Relaxed point defects in Y2Sm3PbPt2 (I-42m)

Each is one defect in a periodic cell, named by the atoms that it adds and removes. Nearby atoms may have rearranged, and its site needn't be the most stable one. Unless it was free, the lattice is the bulk crystal's, which may come from another functional.

One interstitial H atom (HPb2Pt4Sm6Y4), relaxed in r2SCAN with the lattice free:
17
Lattice="-7.9065 0 0 0 -7.9065 0 11.8598 11.8598 6.881" pbc="T T T"
Y -1.236 -1.229 1.529
Y 1.224 1.231 1.529
Sm -2.718 -5.194 1.571
Sm 2.705 -2.71 1.571
Pt 1.085 -1.091 3.414
Sm 3.947 0.001 3.433
Pt -1.098 1.093 3.414
Sm -0.006 3.954 3.433
Pt 2.855 2.863 3.452
Pt 5.039 5.046 3.452
Sm 1.235 1.243 5.295
Y 5.177 2.724 5.337
Y 2.717 5.184 5.337
Sm 6.658 6.666 5.295
H 3.947 3.954 6.874
Pb 7.9 3.954 6.874
Pb 3.947 7.908 6.874
